Relaxed structures: F-43m YPtSb(110) on Fm-3m NaF(100)

2 cells of YPtSb(110) on 6 of NaF(100), with [001] along [011]; the film is strained by +3.9% and −2.1% in the plane and −0.4% along its normal. The learned potential PET-MAD placed the film on the substrate, for up to three pairs of terminations. DFT then relaxed up to 6 Å on each side of the interface, with the rest of the substrate held and the rest of the film rigid, and the same atoms of each slab alone.

The interface (48 F, 48 Na, 20 Pt, 20 Sb and 20 Y atoms), relaxed in r2SCAN+rVV10:
156
Lattice="6.4288 0 0 0 9.6432 0 0 0 53.76" pbc="T T F"
F 0.002 3.213 6.933
F 3.216 3.213 6.933
F 0.002 6.427 6.933
F 3.216 6.427 6.933
F 0.002 9.641 6.933
F 3.216 9.641 6.933
Na 1.608 1.605 6.969
Na 4.822 1.605 6.969
Na 1.608 4.819 6.969
Na 4.822 4.819 6.969
Na 1.608 8.033 6.969
Na 4.822 8.033 6.969
Na 0.006 0.003 9.243
Na 3.22 0.003 9.243
F 1.615 1.611 9.249
F 4.829 1.611 9.249
Na 0.006 3.217 9.243
Na 3.22 3.217 9.243
F 1.615 4.825 9.249
F 4.829 4.825 9.249
Na 0.006 6.432 9.243
Na 3.22 6.432 9.243
F 1.615 8.04 9.249
F 4.829 8.04 9.249
F 0 0 11.538
F 3.214 0 11.538
Na 1.607 1.607 11.538
Na 4.822 1.607 11.538
F 0 3.214 11.538
F 3.214 3.214 11.538
Na 1.607 4.822 11.538
Na 4.822 4.822 11.538
F 0 6.429 11.538
F 3.214 6.429 11.538
Na 1.607 8.036 11.538
Na 4.822 8.036 11.538
Na 0 0 13.81
Na 3.214 0 13.81
F 1.607 1.607 13.81
F 4.822 1.607 13.81
Na 0 3.214 13.81
Na 3.214 3.214 13.81
F 1.607 4.822 13.81
F 4.822 4.822 13.81
Na 0 6.429 13.81
Na 3.214 6.429 13.81
F 1.607 8.036 13.81
F 4.822 8.036 13.81
F 0 0 16.083
F 3.214 0 16.083
Na 1.607 1.607 16.083
Na 4.822 1.607 16.083
F 0 3.214 16.083
F 3.214 3.214 16.083
Na 1.607 4.822 16.083
Na 4.822 4.822 16.083
F 0 6.429 16.083
F 3.214 6.429 16.083
Na 1.607 8.036 16.083
Na 4.822 8.036 16.083
F 1.609 1.607 18.371
F 4.823 1.601 18.364
Na 0.006 3.214 18.368
Na 3.211 3.214 18.372
F 1.609 4.822 18.37
F 4.823 4.827 18.364
Na 0.011 6.433 18.382
Na 3.206 6.433 18.385
F 1.61 8.035 18.377
F 4.822 8.036 18.384
Na 0.012 9.637 18.382
Na 3.205 9.638 18.385
Na 4.833 1.572 20.61
Na 4.833 4.857 20.611
F 0.061 0.002 20.703
F 3.156 0.006 20.715
Na 1.603 1.607 20.668
F 0.041 3.215 20.662
F 3.18 3.215 20.671
Na 1.603 4.823 20.666
F 0.062 6.427 20.704
F 3.156 6.424 20.715
Na 1.603 8.036 20.697
Na 4.836 8.036 20.661
F 4.841 1.581 22.741
F 4.84 4.849 22.742
F 4.805 8.037 22.777
Na 3.383 3.215 22.955
Na 6.311 3.215 22.967
Na 3.32 0.047 23.151
Na 3.321 6.385 23.152
Na 6.294 0.037 23.33
Na 6.293 6.395 23.332
F 1.623 1.837 23.596
F 1.624 4.591 23.603
F 1.681 8.037 23.645
Y 1.725 3.219 25.695
Sb 4.964 3.218 25.894
Y 1.828 8.04 25.946
Sb 5.028 8.04 25.934
Pt 3.382 0.841 26.141
Pt 3.383 5.596 26.141
Sb 1.718 0.831 28.212
Y 5.012 0.808 28.242
Pt 0.223 3.219 28.221
Sb 1.719 5.605 28.212
Y 5.012 5.629 28.242
Pt 0.196 8.04 28.285
Pt 3.363 0.807 30.543
Y 1.793 3.218 30.544
Sb 4.976 3.219 30.544
Pt 3.363 5.629 30.543
Y 1.793 8.04 30.544
Sb 4.976 8.04 30.544
Sb 1.762 0.808 32.857
Y 5.007 0.807 32.857
Pt 0.149 3.218 32.856
Sb 1.762 5.63 32.857
Y 5.007 5.629 32.857
Pt 0.149 8.04 32.856
Pt 3.363 0.807 35.169
Y 1.793 3.218 35.17
Sb 4.976 3.219 35.17
Pt 3.363 5.629 35.169
Y 1.793 8.04 35.17
Sb 4.976 8.04 35.17
Sb 1.762 0.808 37.483
Y 5.007 0.807 37.483
Pt 0.149 3.218 37.482
Sb 1.762 5.63 37.483
Y 5.007 5.629 37.483
Pt 0.149 8.04 37.482
Pt 3.363 0.807 39.795
Y 1.793 3.218 39.796
Sb 4.976 3.219 39.796
Pt 3.363 5.629 39.795
Y 1.793 8.04 39.796
Sb 4.976 8.04 39.796
Sb 1.762 0.808 42.109
Y 5.007 0.807 42.109
Pt 0.149 3.218 42.108
Sb 1.762 5.63 42.109
Y 5.007 5.629 42.109
Pt 0.149 8.04 42.108
Pt 3.401 0.809 44.425
Y 1.816 3.219 44.411
Sb 4.969 3.217 44.41
Pt 3.401 5.631 44.425
Y 1.816 8.041 44.411
Sb 4.969 8.039 44.41
Pt 0.216 3.216 46.543
Pt 0.216 8.038 46.543
Y 5.017 0.806 46.7
Y 5.017 5.628 46.7
Sb 1.774 0.806 46.813
Sb 1.774 5.628 46.813

The strained slab of F-43m YPtSb(110) alone (20 Pt, 20 Sb and 20 Y atoms), relaxed in r2SCAN+rVV10:
60
Lattice="6.4288 0 0 0 9.6432 0 0 0 34.56" pbc="T T F"
Sb 5.019 3.219 6.755
Sb 5.019 8.04 6.755
Y 1.806 3.219 6.925
Y 1.806 8.04 6.924
Pt 3.372 0.808 7.086
Pt 3.372 5.63 7.086
Sb 1.732 0.808 9.188
Y 5.012 0.808 9.173
Pt 0.21 3.219 9.211
Sb 1.732 5.63 9.188
Y 5.012 5.63 9.173
Pt 0.21 8.041 9.211
Pt 3.368 0.808 11.5
Y 1.797 3.219 11.5
Sb 4.981 3.219 11.5
Pt 3.368 5.629 11.5
Y 1.797 8.04 11.5
Sb 4.981 8.041 11.5
Sb 1.767 0.809 13.813
Y 5.012 0.808 13.813
Pt 0.154 3.219 13.813
Sb 1.767 5.63 13.813
Y 5.012 5.629 13.813
Pt 0.154 8.04 13.813
Pt 3.368 0.808 16.126
Y 1.797 3.219 16.126
Sb 4.981 3.219 16.126
Pt 3.368 5.629 16.126
Y 1.797 8.04 16.126
Sb 4.981 8.041 16.126
Sb 1.767 0.809 18.439
Y 5.012 0.808 18.439
Pt 0.154 3.219 18.439
Sb 1.767 5.63 18.439
Y 5.012 5.629 18.439
Pt 0.154 8.04 18.439
Pt 3.368 0.808 20.752
Y 1.797 3.219 20.752
Sb 4.981 3.219 20.752
Pt 3.368 5.629 20.752
Y 1.797 8.04 20.752
Sb 4.981 8.041 20.752
Sb 1.767 0.809 23.065
Y 5.012 0.808 23.065
Pt 0.154 3.219 23.065
Sb 1.767 5.63 23.065
Y 5.012 5.629 23.065
Pt 0.154 8.04 23.065
Pt 3.406 0.81 25.381
Y 1.821 3.22 25.368
Sb 4.974 3.218 25.367
Pt 3.406 5.631 25.381
Y 1.821 8.041 25.368
Sb 4.974 8.039 25.367
Pt 0.221 3.217 27.5
Pt 0.221 8.039 27.5
Y 5.022 0.807 27.657
Y 5.022 5.628 27.657
Sb 1.778 0.807 27.769
Sb 1.778 5.628 27.769
